Cubic Ba3RaTe4 from first principles

Ba3RaTe4 was derived from RaTe (Fm-3m; itself a constructed crystal) by replacing 75% of the Ra by Ba in an ordered pattern.

Method
HSE06: hybrid DFT (our DFT code), gave the structure
r2SCAN: meta-GGA DFT (our DFT code), relaxed for itself
HSEsol+SOC: hybrid DFT (our DFT code), relaxed for itself
PET-MAD-S 1.6: machine-learned potential, relaxed for itself

Computing times, on virtual CPUs of a shared AMD EPYC server
Method | k-points | One run
HSE06 (our DFT code) | 4×4×4 | 52 s on 6 CPUs
r2SCAN (our DFT code) | 4×4×4 | 48 s on 1 CPU
r2SCAN+rVV10 (our DFT code) | 4×4×4 | 20 s on 2 CPUs
mTASK (VASP) | 4×4×4 | not given
HSEsol+SOC (our DFT code) | 2×2×2 | 3.8 min on 4 CPUs
PET-MAD-S 1.6 | n/a | under 1 s on 1 CPU
One run is the wall time to compute the 8-atom cell from scratch, at fixed geometry with those k-points, plus any analysis of its bands, orbitals and charges, which differs between methods. Semilocal runs correct the energies, forces and stresses of HSEsol+SOC (our DFT code) for a coarse k-mesh, and a single run's time leaves them out.

HSEsol is HSE06's screened hybrid on PBEsol in place of PBE.

Structure
The crystal is cubic (Pm-3m). Its primitive cell in POSCAR format:
Ba3RaTe4
1.0
7.097 0 0
0 7.097 0
0 0 7.097
Te Ba Ra
4 3 1
Direct
0.5 0.5 0.5
0.5 0 0
0 0.5 0
0 0 0.5
0 0 0
0.5 0 0.5
0.5 0.5 0
0 0.5 0.5

Ba has 6 Te at 3.55 Å; Ra has 6 Te at 3.55 Å.

Properties
Property | HSE06 | r2SCAN | HSEsol+SOC | PET-MAD-S 1.6
Band gap (eV) | 2.38 | 2.06 | 1.89 | n/a
Volume per atom (Å³) | 44.68 | 45.07 | 43.11 | 44.65
Bulk modulus (GPa) | 30 | 30 | 32 | 28
Harmonic-mean electron mass (m_e) | n/a | 0.389 | 0.355 | n/a
Harmonic-mean hole mass (m_e) | n/a | 0.43 | 0.33 | n/a
Shear modulus (GPa) | 17 | 17 | 18 | 16
Debye temperature from elasticity (K) | 167 | 169 | 170 | 163

In HSE06 the gap is direct in this ordered cell. mTASK in the program VASP disagrees on the band gap, giving 3.53 eV.

Stability
At 0 K, PBEsol in our DFT code finds no imaginary vibration at the zone centre. Its HSE06 energy of mixing from RaTe and BaTe in the Fm-3m structure is +5 meV/atom.